Relaxed structures: In0.25Ga0.75Sb/In0.0625Ga0.9375As0.5Sb0.5 on In0.8125Al0.1875As(001)

Each layer is strained to the substrate's lattice, and an alloy is one quasirandom cell.

Bulk In0.25Ga0.75Sb, strained in its (001) plane (12 Ga, 4 In and 16 Sb atoms), relaxed in r2SCAN+rVV10:
32
Lattice="8.4952 0 0 0 8.4952 0 0 0 12.8102" pbc="T T T"
Ga 4.302 4.268 0.774
Ga 8.431 4.276 0.763
Ga 4.323 8.47 0.783
In 8.439 8.472 0.779
Sb 2.114 4.25 2.216
Sb 2.221 8.493 2.311
Sb 6.369 4.265 2.429
Sb 6.294 8.485 2.525
Ga 6.355 2.149 4.04
In 2.134 2.151 4.018
In 2.134 6.344 4.023
Ga 6.355 6.351 4.038
Sb 4.325 2.136 5.705
Sb 8.412 2.126 5.686
Sb 4.34 6.357 5.687
Sb 8.398 6.369 5.667
Ga 4.291 4.259 7.232
Ga 8.443 4.26 7.233
Ga 4.294 8.482 7.232
Ga 8.445 8.482 7.232
Sb 2.133 4.325 8.707
Sb 2.124 8.413 8.726
Sb 6.353 4.245 8.833
Sb 6.369 0.002 8.853
In 2.149 2.133 10.392
Ga 6.348 2.137 10.389
Ga 2.15 6.355 10.373
Ga 6.355 6.358 10.381
Sb 8.488 6.293 11.891
Sb 8.394 2.21 11.986
Sb 4.27 6.371 11.982
Sb 4.352 2.118 12.076

Bulk In0.0625Ga0.9375As0.5Sb0.5, strained in its (001) plane (8 As, 15 Ga, 1 In and 8 Sb atoms), relaxed in r2SCAN+rVV10:
32
Lattice="8.4952 0 0 0 8.4952 0 0 0 11.616" pbc="T T T"
Ga 4.257 4.245 0.525
Ga 4.335 0.009 0.626
Ga 0 4.124 0.608
In 8.386 0.109 0.73
Sb 2.157 4.204 2.123
Sb 6.346 4.218 2.123
Sb 2.233 0.025 2.212
As 6.233 0.038 2.198
Ga 6.342 6.471 3.545
Ga 6.246 2.034 3.654
Ga 2.134 6.343 3.656
Ga 2.258 2.135 3.764
Sb 8.467 2.097 5.133
Sb 8.452 6.406 5.133
As 4.29 2.098 5.167
Sb 4.277 6.379 5.155
Ga 4.36 4.136 6.543
Ga 4.258 0.095 6.641
Ga 8.369 4.248 6.637
Ga 8.494 0.01 6.734
As 2.16 0.037 8.04
As 6.344 0.027 8.041
Sb 2.162 4.231 8.002
As 6.32 4.22 8.027
Ga 6.262 6.368 9.335
Ga 6.347 2.129 9.414
Ga 2.256 6.472 9.413
Ga 2.148 2.046 9.494
As 8.471 2.17 10.744
As 4.275 2.096 10.834
Sb 8.483 6.317 10.771
As 4.285 6.405 10.834

A superlattice of the two layers (10 As, 39 Ga, 9 In and 38 Sb atoms), relaxed in r2SCAN:
96
Lattice="8.4952 0 0 0 8.4952 0 0 0 36.6425" pbc="T T T"
Ga 4.307 0.087 0.817
Ga 4.31 4.147 0.833
Ga 8.4 4.234 0.832
In 8.451 0.009 0.894
Sb 2.107 4.224 2.245
Sb 2.243 0.018 2.382
Sb 6.356 4.21 2.493
Sb 6.268 0.028 2.569
In 2.151 6.327 4.032
Ga 6.329 6.349 4.028
Ga 6.353 2.138 4.122
In 2.121 2.165 4.076
Sb 8.39 6.366 5.639
Sb 4.313 2.14 5.747
Sb 8.411 2.123 5.731
Sb 4.341 6.351 5.703
Ga 8.441 4.276 7.229
Ga 4.289 8.475 7.237
Ga 8.444 8.461 7.223
Ga 4.291 4.264 7.253
Sb 2.125 4.328 8.701
Sb 2.115 8.404 8.71
Sb 6.361 4.251 8.825
Sb 6.372 8.492 8.835
Ga 2.142 6.359 10.347
In 2.139 2.125 10.365
Ga 6.355 2.135 10.358
Ga 6.362 6.362 10.356
Sb 8.489 6.297 11.859
Sb 4.267 6.378 11.92
Sb 4.352 2.109 12.024
Sb 8.391 2.21 11.957
Ga 4.29 4.276 13.492
Ga 8.436 4.282 13.528
Ga 4.333 8.459 13.533
In 8.437 8.471 13.55
Sb 2.133 4.261 14.956
Sb 2.232 8.489 15.05
Sb 6.34 4.284 15.135
Sb 6.289 8.468 15.281
In 2.178 2.153 16.734
Ga 6.32 2.175 16.713
Ga 6.339 6.326 16.788
In 2.154 6.35 16.763
Sb 8.397 2.195 18.284
Sb 4.352 2.135 18.434
Sb 8.407 6.297 18.37
Sb 4.338 6.37 18.455
Ga 8.461 4.207 19.933
Ga 4.366 0.009 19.988
In 8.386 0.038 19.999
Ga 4.29 4.248 19.959
Sb 2.132 4.219 21.444
Sb 2.224 0.024 21.508
As 6.269 0.032 21.532
Sb 6.372 4.237 21.518
Ga 6.351 6.491 22.903
Ga 6.277 2.026 22.985
Ga 2.134 6.354 22.969
Ga 2.236 2.136 23.061
As 4.285 2.095 24.448
Sb 8.478 2.092 24.458
Sb 4.27 6.384 24.47
Sb 8.466 6.413 24.454
Ga 4.357 4.129 25.833
Ga 4.255 0.102 25.932
Ga 8.373 4.249 25.937
Ga 0.006 0.009 26.04
As 2.16 0.041 27.321
As 6.347 0.03 27.316
Sb 2.162 4.23 27.291
As 6.32 4.219 27.309
Ga 6.267 6.374 28.601
Ga 6.351 2.124 28.682
Ga 2.254 6.481 28.68
Ga 2.145 2.04 28.763
As 8.472 2.161 30.009
Sb 8.485 6.321 30.036
As 4.274 2.084 30.074
As 4.284 6.417 30.075
Ga 4.247 4.245 31.328
Ga 4.333 0.009 31.489
Ga 0.007 4.12 31.469
In 8.381 0.108 31.62
Sb 2.186 4.202 32.947
Sb 6.315 4.216 32.911
Sb 2.242 0.024 33.082
As 6.217 0.037 33.071
Ga 6.315 6.429 34.354
Ga 6.213 2.078 34.47
Ga 2.16 6.323 34.492
Ga 2.292 2.153 34.601
Sb 8.457 2.186 35.868
Sb 8.438 6.307 35.883
As 4.302 2.127 36.043
Sb 4.294 6.354 36.016
